Relaxed structures: Al(111) on NaF(110) (rock salt structure)

The metal film is strained to fit the substrate, and the learned potential PET-MAD placed it. DFT then relaxed the substrate's upper half and the film's two nearest planes, with the rest of the film rigid.

The substrate's slab alone (36 F and 36 Na atoms), relaxed in r2SCAN+rVV10:
72
Lattice="0 4.5707 0 -19.3916 0 0 0 0 29.0111" pbc="T T F"
F -16.16 2.282 5.5
F -12.928 2.282 5.5
F -9.696 2.282 5.5
F -6.464 2.282 5.5
F -3.232 2.282 5.5
F -0.001 2.282 5.5
Na -16.159 4.567 5.534
Na -12.927 4.567 5.534
Na -9.695 4.567 5.534
Na -6.463 4.567 5.534
Na -3.231 4.567 5.534
Na 0.001 4.567 5.534
Na -17.776 2.283 7.053
Na -14.544 2.283 7.053
Na -11.312 2.283 7.053
Na -8.08 2.283 7.053
Na -4.848 2.283 7.053
Na -1.616 2.283 7.053
F -17.775 4.569 7.065
F -14.543 4.569 7.065
F -11.311 4.569 7.065
F -8.079 4.569 7.065
F -4.847 4.569 7.065
F -1.615 4.569 7.065
Na -16.16 0 8.72
Na -12.928 0 8.72
Na -9.696 0 8.72
Na -6.464 0 8.72
Na -3.232 0 8.72
Na 0 0 8.72
F -16.16 2.285 8.72
F -12.928 2.285 8.72
F -9.696 2.285 8.72
F -6.464 2.285 8.72
F -3.232 2.285 8.72
F 0 2.285 8.72
F -17.776 0 10.336
F -14.544 0 10.336
F -11.312 0 10.336
F -8.08 0 10.336
F -4.848 0 10.336
F -1.616 0 10.336
Na -17.776 2.285 10.336
Na -14.544 2.285 10.336
Na -11.312 2.285 10.336
Na -8.08 2.285 10.336
Na -4.848 2.285 10.336
Na -1.616 2.285 10.336
Na -16.161 0.001 12.001
Na -12.929 0.001 12.001
Na -9.697 0.001 12.001
Na -6.465 0.001 12.001
Na -3.233 0.001 12.001
Na -0.002 0.001 12.001
F -16.162 2.287 11.993
F -12.93 2.287 11.993
F -9.698 2.287 11.993
F -6.466 2.287 11.993
F -3.234 2.287 11.993
F -0.003 2.287 11.993
F -17.778 0.002 13.549
F -14.547 0.002 13.549
F -11.315 0.002 13.549
F -8.083 0.002 13.549
F -4.851 0.002 13.549
F -1.619 0.002 13.549
Na -17.782 2.284 13.523
Na -14.55 2.284 13.523
Na -11.318 2.284 13.523
Na -8.086 2.284 13.523
Na -4.854 2.284 13.523
Na -1.622 2.284 13.523

The strained film alone (56 Al atoms), relaxed in r2SCAN+rVV10:
56
Lattice="0 4.5707 0 -19.3916 0 0 0 0 29.0111" pbc="T T F"
Al -17.89 0.599 15.547
Al -15.119 0.599 15.547
Al -12.349 0.599 15.547
Al -9.579 0.599 15.547
Al -6.809 0.599 15.547
Al -4.038 0.599 15.547
Al -1.268 0.599 15.547
Al -19.275 2.884 15.547
Al -16.505 2.884 15.547
Al -13.734 2.884 15.547
Al -10.964 2.884 15.547
Al -8.194 2.884 15.547
Al -5.424 2.884 15.547
Al -2.653 2.884 15.547
Al -17.892 2.117 17.992
Al -15.121 2.117 17.992
Al -12.351 2.117 17.992
Al -9.581 2.117 17.992
Al -6.811 2.117 17.992
Al -4.04 2.117 17.992
Al -1.27 2.117 17.992
Al -19.277 4.402 17.992
Al -16.506 4.402 17.992
Al -13.736 4.402 17.992
Al -10.966 4.402 17.992
Al -8.196 4.402 17.992
Al -5.425 4.402 17.992
Al -2.655 4.402 17.992
Al -19.278 1.37 20.371
Al -16.507 1.37 20.371
Al -13.737 1.37 20.371
Al -10.967 1.37 20.371
Al -8.197 1.37 20.371
Al -5.426 1.37 20.371
Al -2.656 1.37 20.371
Al -17.892 3.655 20.371
Al -15.122 3.655 20.371
Al -12.352 3.655 20.371
Al -9.582 3.655 20.371
Al -6.811 3.655 20.371
Al -4.041 3.655 20.371
Al -1.271 3.655 20.371
Al -17.892 0.608 22.675
Al -15.122 0.608 22.675
Al -12.352 0.608 22.675
Al -9.582 0.608 22.675
Al -6.811 0.608 22.675
Al -4.041 0.608 22.675
Al -1.271 0.608 22.675
Al -19.278 2.893 22.675
Al -16.507 2.893 22.675
Al -13.737 2.893 22.675
Al -10.967 2.893 22.675
Al -8.197 2.893 22.675
Al -5.426 2.893 22.675
Al -2.656 2.893 22.675
